Relaxed surfaces of Zr2YLi3Mn2N6 (P3m1)

Miller indices refer to the conventional cell with roughly a = 3.3 Å, c = 16.5 Å. A slab's termination, or an adsorbate's site, needn't be the most stable one. Unless it was free, the lattice is the bulk crystal's, which may come from another functional.

A (0001) slab (12 Li, 8 Mn, 24 N, 4 Y and 8 Zr atoms, net moment 0.6 μB), relaxed in r2SCAN with the first 20 atoms held:
56
Lattice="5.773 0 0 0 6.6421 0 0 0 30.6992" pbc="T T F"
Mn 1.925 0.048 13.304
Mn 4.812 1.613 13.304
Mn 1.925 3.369 13.304
Mn 4.812 4.934 13.304
N 0.975 1.671 14.081
N 3.862 3.311 14.081
N 0.975 4.992 14.081
N 3.862 6.632 14.081
Y 2.894 1.675 15.693
Y 0.007 3.307 15.693
Y 2.894 4.996 15.693
Y 0.007 6.628 15.693
N 1.931 0.003 16.994
N 4.818 1.658 16.994
N 1.931 3.324 16.994
N 4.818 4.979 16.994
Mn 3.862 0.077 18.101
Mn 0.976 1.584 18.101
Mn 3.862 3.398 18.101
Mn 0.976 4.905 18.101
Li 4.807 1.665 7.639
Li 1.92 3.317 7.639
Li 4.807 4.986 7.639
Li 1.92 6.638 7.639
N 3.849 0.002 8.666
N 0.963 1.658 8.666
N 3.849 3.323 8.666
N 0.963 4.979 8.666
Zr 0 0.009 9.787
Zr 2.886 1.651 9.787
Zr 0 3.33 9.787
Zr 2.886 4.972 9.787
N 1.924 0.011 11.071
N 4.81 1.65 11.071
N 1.924 3.332 11.071
N 4.81 4.971 11.071
Li 0.964 1.682 11.786
Li 3.85 3.3 11.786
Li 0.964 5.003 11.786
Li 3.85 6.621 11.786
N 0.982 1.667 19.993
N 3.868 3.315 19.993
N 0.982 4.988 19.993
N 3.868 6.636 19.993
Zr 2.902 1.664 21.059
Zr 0.016 3.318 21.059
Zr 2.902 4.985 21.059
Zr 0.016 6.639 21.059
N 4.828 1.662 22.282
N 1.942 3.32 22.282
N 4.828 4.983 22.282
N 1.942 6.641 22.282
Li 3.867 0.002 23.145
Li 0.981 1.659 23.145
Li 3.867 3.323 23.145
Li 0.981 4.98 23.145

A (11-20) slab (24 Li, 16 Mn, 48 N, 8 Y and 16 Zr atoms), relaxed in r2SCAN:
112
Lattice="5.773 0 0 -0.0308 16.6979 0 0 0 27.0776" pbc="T T F"
Li 2.024 13.494 6.951
Mn 4.948 13.717 7.259
Li 3.702 1.834 7.633
Y 1.926 10.432 7.638
N 0.34 12.189 7.614
Li 5.617 2.89 7.706
N 3.509 15.024 7.687
N 0.139 6.275 7.769
N 5.751 0.787 7.9
N 3.716 3.805 7.873
Zr 1.958 5.04 7.944
N 3.78 9.096 7.903
Zr 1.635 16.214 7.912
Mn 5.407 7.97 8.111
Y 4.738 10.752 9.09
Zr 4.601 16.297 9.133
N 0.831 9.175 9.166
N 2.763 0.729 9.297
N 0.934 3.803 9.251
Zr 4.779 5.063 9.269
N 2.856 6.116 9.348
N 2.744 11.938 9.344
Li 2.92 14.167 9.279
Li 0.895 1.713 9.4
Mn 2.825 8.089 9.449
Mn 0.961 12.884 9.422
N 0.861 15.046 9.394
Li 2.828 2.994 9.46
Mn 5.505 8.053 10.909
Li 3.842 1.732 11.016
Li 5.748 3.041 11.011
N 3.84 3.804 11.049
N 5.758 6.138 11.012
N 3.722 9.144 11.017
Y 1.794 10.43 10.985
N 5.647 12.068 10.985
Mn 3.68 12.808 11.014
Li 5.607 14.344 10.982
N 3.719 14.995 11.041
N 5.719 0.771 11.086
Zr 1.899 5.149 11.131
Zr 1.804 16.306 11.079
N 2.83 0.747 12.646
N 0.951 3.813 12.618
Zr 4.789 5.105 12.606
N 0.804 9.111 12.634
Y 4.678 10.457 12.624
N 0.838 15.013 12.627
Zr 4.715 16.343 12.586
Li 0.922 1.75 12.675
Li 2.865 3.045 12.677
N 2.877 6.124 12.673
Mn 2.73 8.069 12.726
N 2.754 12.009 12.676
Mn 0.83 12.825 12.673
Li 2.767 14.35 12.699
N 5.716 0.746 14.342
Li 3.808 1.749 14.313
Li 5.751 3.045 14.31
N -0.009 6.123 14.316
Mn 5.616 8.068 14.261
N 5.641 12.008 14.312
Mn 3.717 12.825 14.316
Li 5.654 14.351 14.291
N 3.837 3.812 14.369
Zr 1.902 5.105 14.382
N 3.691 9.11 14.353
Y 1.792 10.456 14.363
N 3.724 15.013 14.362
Zr 1.828 16.343 14.403
N 2.833 0.772 15.901
N 0.953 3.803 15.939
Zr 4.785 5.148 15.857
N 0.832 14.995 15.949
Zr 4.689 16.305 15.909
Li 0.954 1.733 15.972
Li 2.861 3.04 15.977
N 2.871 6.137 15.977
N 0.837 9.144 15.971
Y 4.681 10.429 16.002
N 2.76 12.067 16.003
Mn 0.793 12.808 15.974
Li 2.72 14.344 16.007
Mn 2.62 8.052 16.079
Li 5.713 2.992 17.527
Mn 5.713 8.087 17.539
Li 3.782 1.712 17.587
N 5.742 6.115 17.64
N 5.633 11.937 17.645
Mn 3.85 12.882 17.565
N 3.746 15.045 17.594
N 5.649 0.729 17.691
N 3.819 3.802 17.737
Zr 1.891 5.061 17.718
Li 0.036 14.165 17.711
N 3.719 9.173 17.821
Y 1.853 10.75 17.896
Zr 1.71 16.297 17.856
Mn 2.521 7.968 18.878
Zr 4.843 5.038 19.044
N 2.866 0.786 19.089
N 0.828 3.804 19.114
N 0.895 9.096 19.086
Zr 4.516 16.212 19.078
N 3.024 6.274 19.22
Li 2.729 2.887 19.28
Y 4.813 10.429 19.35
N 0.627 15.024 19.299
Li 0.81 1.837 19.356
N 3.229 12.189 19.373
Mn 2.071 13.723 19.727
Li 4.915 13.498 20.038

A (0001) slab (12 Li, 8 Mn, 24 N, 4 Y and 8 Zr atoms), relaxed in r2SCAN with the first 20 atoms held:
56
Lattice="5.773 0 0 0 6.6421 0 0 0 30.4818" pbc="T T F"
Mn 3.831 0.077 12.447
Mn 0.945 1.584 12.447
Mn 3.831 3.398 12.447
Mn 0.945 4.905 12.447
N 0.957 1.663 14.376
N 3.844 3.318 14.376
N 0.957 4.984 14.376
N 3.844 6.639 14.376
Zr 5.763 0.003 15.378
Zr 2.877 1.657 15.378
Zr 5.763 3.324 15.378
Zr 2.877 4.978 15.378
N 1.92 0.001 16.69
N 4.807 1.66 16.69
N 1.92 3.322 16.69
N 4.807 4.981 16.69
Li 3.844 0 17.395
Li 0.958 1.661 17.395
Li 3.844 3.321 17.395
Li 0.958 4.982 17.395
Mn 1.9 0.057 7.617
Mn 4.787 1.603 7.617
Mn 1.9 3.378 7.617
Mn 4.787 4.924 7.617
N 0.947 1.666 8.442
N 3.834 3.316 8.442
N 0.947 4.987 8.442
N 3.834 6.637 8.442
Y 2.865 1.677 10.041
Y 5.751 3.305 10.041
Y 2.865 4.998 10.041
Y 5.751 6.626 10.041
N 1.903 0.002 11.344
N 4.79 1.658 11.344
N 1.903 3.323 11.344
N 4.79 4.979 11.344
Li 1.922 0.001 18.732
Li 4.808 1.66 18.732
Li 1.922 3.322 18.732
Li 4.808 4.981 18.732
N 3.847 0 19.645
N 0.96 1.661 19.645
N 3.847 3.321 19.645
N 0.96 4.982 19.645
Zr 5.771 0 20.822
Zr 2.885 1.661 20.822
Zr 5.771 3.321 20.822
Zr 2.885 4.982 20.822
N 1.923 0 22.029
N 4.81 1.661 22.029
N 1.923 3.321 22.029
N 4.81 4.982 22.029
Li 3.849 0 22.895
Li 0.963 1.66 22.895
Li 3.849 3.321 22.895
Li 0.963 4.981 22.895

A (10-12) slab (24 Li, 16 Mn, 48 N, 8 Y and 16 Zr atoms), relaxed in r2SCAN with the first 42 atoms held:
112
Lattice="6.6421 0 0 0 17.6577 0 0 0 26.3137" pbc="T T F"
N 0.012 0.583 11.186
N 3.333 0.583 11.186
N 1.671 3.713 11.258
N 4.992 3.713 11.258
Li 0 13.128 11.457
Li 3.321 13.128 11.457
Zr 1.652 16.693 11.671
Zr 4.973 16.693 11.671
Mn 0.048 2.669 11.904
Mn 3.369 2.669 11.904
N 1.66 12.148 12.139
N 4.981 12.148 12.139
N 0.002 15.349 12.226
N 3.323 15.349 12.226
Mn 1.584 7.514 12.566
Mn 4.905 7.514 12.566
Zr 0.003 10.596 12.616
Zr 3.324 10.596 12.616
Li 1.663 14.042 12.791
Li 4.984 14.042 12.791
N 0.003 6.157 13.109
N 3.324 6.157 13.109
Li 3.3 0.609 13.231
Li 6.621 0.609 13.231
N 1.663 9.334 13.204
N 4.984 9.334 13.204
Y 1.675 4.613 13.596
Y 4.996 4.613 13.596
N 1.649 17.302 13.915
N 4.97 17.302 13.915
N 3.311 2.774 13.988
N 6.632 2.774 13.988
Li 1.661 12.189 14.187
Li 4.982 12.189 14.187
Zr 0.009 15.755 14.4
Zr 3.33 15.755 14.4
Mn 1.613 1.73 14.634
Mn 4.934 1.73 14.634
N 0.001 11.209 14.868
N 3.322 11.209 14.868
N 1.659 14.41 14.956
N 4.98 14.41 14.956
Li 3.305 2.451 7.589
Li 6.621 2.532 7.648
N 3.324 7.795 7.833
Y 4.92 6.441 8.017
Y 1.707 6.478 8.031
N 1.663 1.495 8.521
N 4.976 1.496 8.524
N 6.61 4.575 8.527
N 3.308 4.719 8.512
Li 1.656 13.973 8.668
Li 4.981 13.975 8.668
Zr 0.014 0.122 9.108
Zr 3.334 0.12 9.114
Mn 1.676 3.619 9.094
Mn 4.923 3.604 9.109
N 3.32 13.066 9.459
N 6.641 13.061 9.458
N 1.657 16.338 9.553
N 4.98 16.338 9.552
Mn 3.385 8.452 9.728
Zr 1.669 11.644 10.044
Zr 4.974 11.646 10.044
Li 3.317 15.023 10.028
Li 6.639 15.023 10.029
Mn 0.021 8.391 10.077
N 1.618 7.079 10.334
N 5 7.093 10.335
N 6.641 10.303 10.447
Li 1.684 1.65 10.55
N 3.321 10.322 10.455
Li 5.008 1.642 10.556
Y 6.622 5.491 10.774
Y 3.301 5.565 10.818
Mn 0.127 6.579 15.255
Mn 3.383 6.514 15.391
Zr 1.66 9.72 15.365
Zr 4.977 9.715 15.357
Li 3.32 13.112 15.508
Li 6.64 13.122 15.496
N 1.686 5.148 15.864
N 4.925 5.109 15.879
N 3.313 8.392 15.9
N 6.626 8.394 15.931
Li 1.671 17.306 15.922
Li 4.984 17.307 15.922
Y 3.286 3.544 16.419
Y 6.62 3.616 16.575
N 0.007 16.385 16.561
N 3.329 16.381 16.564
N 1.656 1.7 16.734
N 4.949 1.703 16.736
Li 3.323 11.343 16.931
Li 0.002 11.376 16.91
Zr 1.658 14.754 17.043
Zr 4.978 14.755 17.043
Mn 0.011 0.687 17.29
Mn 3.331 0.669 17.322
N 1.657 10.324 17.512
N 4.99 10.325 17.507
N 0 13.523 17.537
N 3.322 13.524 17.541
Mn 1.463 6.013 17.701
Mn 5.056 5.974 17.754
Zr 3.327 8.691 17.952
Zr 6.619 8.806 17.977
N 0.035 5.056 18.21
Li 1.663 12.213 18.298
Li 4.984 12.217 18.295
N 1.647 7.559 18.545
N 5.002 7.621 18.592

A (10-16) slab (36 Li, 24 Mn, 72 N, 12 Y and 24 Zr atoms, net moment 1.7 μB), relaxed in r2SCAN with the first 56 atoms held:
168
Lattice="6.6421 0 0 0 24.0355 0 0 0 26.2133" pbc="T T F"
Li 3.319 1.263 11.703
Li 6.64 1.263 11.703
N 1.671 10.564 11.661
N 4.992 10.564 11.661
N 1.659 2.684 11.793
N 4.98 2.684 11.793
Mn 0.048 9.341 11.762
Mn 3.369 9.341 11.762
Zr 0.009 4.134 11.909
Zr 3.33 4.134 11.909
N 1.663 18.84 11.938
N 4.984 18.84 11.938
Li 3.3 6.903 12.009
Li 6.621 6.903 12.009
Zr 0.003 20.232 11.987
Zr 3.324 20.232 11.987
Y 3.307 12.38 12.147
Y 6.628 12.38 12.147
Li 0 23.013 12.105
Li 3.321 23.013 12.105
N 1.649 5.733 12.18
N 4.97 5.733 12.18
N 1.66 21.831 12.266
N 4.981 21.831 12.266
N 1.658 13.976 12.415
N 4.979 13.976 12.415
Mn 0.077 15.433 12.547
Mn 3.398 15.433 12.547
N 3.311 8.488 13.666
N 6.632 8.488 13.666
Li 1.663 23.222 13.709
Li 4.984 23.222 13.709
N 0.002 0.607 13.798
N 3.323 0.607 13.798
Mn 1.613 7.264 13.767
Mn 4.934 7.264 13.767
Zr 1.652 2.058 13.914
Zr 4.973 2.058 13.914
N 3.318 16.764 13.943
N 6.639 16.764 13.943
Li 1.682 4.827 14.014
Li 5.003 4.827 14.014
Zr 1.657 18.155 13.992
Zr 4.978 18.155 13.992
Li 1.661 20.937 14.11
Li 4.982 20.937 14.11
N 0.012 3.657 14.185
N 3.333 3.657 14.185
Y 1.675 10.304 14.153
Y 4.996 10.304 14.153
N 0.001 19.755 14.272
N 3.322 19.755 14.272
N 0.003 11.9 14.42
N 3.324 11.9 14.42
Mn 1.584 13.356 14.553
Mn 4.905 13.356 14.553
Li 3.313 10.888 7.399
Li 6.606 10.945 7.575
Mn 3.368 13.629 7.632
Li 0.003 2.789 7.71
Li 3.324 2.783 7.699
Li 3.317 5.579 7.674
Li 6.636 5.575 7.677
Mn 0.008 13.711 7.724
N 1.68 14.878 7.751
N 5.028 14.911 7.773
N 1.658 6.831 7.899
N 4.978 6.83 7.899
Y 3.333 16.567 8.017
N 1.657 23.012 8.004
N 4.984 23.012 8.003
Zr 0.015 8.31 8.149
Y 0.008 16.624 8.055
Zr 0 0.236 8.154
Zr 3.319 0.231 8.159
N 1.662 1.897 8.173
N 4.984 1.898 8.173
Zr 3.341 8.316 8.164
N 1.653 9.795 8.172
N 4.981 9.777 8.175
N 4.952 18.206 8.447
N 1.755 18.216 8.489
Mn 0.063 19.432 8.723
Mn 3.383 19.352 8.812
Li 1.668 3.345 9.523
Li 4.982 3.347 9.522
Mn 1.658 11.484 9.54
Mn 4.875 11.532 9.456
N 6.629 12.693 9.585
N 3.307 12.765 9.693
N 0 4.793 9.782
N 3.322 4.793 9.784
Zr 1.654 6.159 9.908
Zr 4.977 6.162 9.912
N 0 20.905 9.93
N 3.319 20.852 9.883
Zr 1.652 22.257 9.922
Zr 4.992 22.257 9.918
Li 1.66 1.09 10.13
Li 4.979 1.091 10.129
Li 1.683 9.065 10.097
Li 5.017 9.1 10.093
Y 1.688 14.496 10.104
Y 4.991 14.505 10.114
N 0.015 7.862 10.2
N 3.337 7.861 10.206
N 3.32 23.916 10.242
N 6.641 23.911 10.241
N 0 16.138 10.358
N 3.321 16.108 10.357
Mn 1.591 17.489 10.548
Mn 4.893 17.496 10.545
Li 3.324 21.23 15.627
Li 6.638 21.226 15.629
Mn 0.016 5.18 15.759
Mn 3.358 5.173 15.765
N 1.647 6.408 15.754
N 4.967 6.431 15.752
N 1.658 22.602 15.753
N 4.979 22.603 15.756
N 1.698 14.68 15.916
N 5 14.673 15.924
Li 0.002 2.759 15.98
Li 3.288 2.759 15.987
Zr 0.006 0.046 16.078
Zr 3.326 0.046 16.079
Y 3.28 8.206 16.093
Y 6.6 8.211 16.096
Zr 0.016 16.155 16.068
Zr 3.341 16.173 16.053
N 1.646 1.691 16.222
N 4.968 1.691 16.221
Li 0.003 18.964 16.163
Li 3.323 18.972 16.163
N 1.603 9.839 16.441
N 4.936 9.797 16.434
N 1.673 17.655 16.356
N 4.995 17.656 16.354
Mn 3.446 11.331 16.541
Mn 0.214 11.383 16.485
Mn 4.959 3.21 17.643
N 0.001 20.529 17.606
N 3.323 20.53 17.605
N 3.308 4.382 17.692
N 6.635 4.384 17.694
Li 1.664 19.22 17.688
Li 4.985 19.229 17.685
Zr 1.659 21.892 17.734
Zr 4.981 21.909 17.743
Mn 1.619 3.138 17.774
N 0.016 12.484 17.848
Zr 1.713 13.979 17.832
Zr 4.959 13.973 17.842
N 3.333 12.548 17.935
N 0.003 23.457 18.073
N 3.325 23.458 18.073
Y 1.646 6.085 18.166
Y 4.967 6.101 18.181
N 0.028 15.406 18.169
N 3.354 15.431 18.176
N 3.286 7.765 18.4
N 6.611 7.765 18.403
Mn 1.62 9.087 18.406
Mn 4.931 9.105 18.378
Li 1.681 16.622 18.356
Li 5.01 16.622 18.355
Li 4.988 0.537 18.54
Li 1.664 0.467 18.576
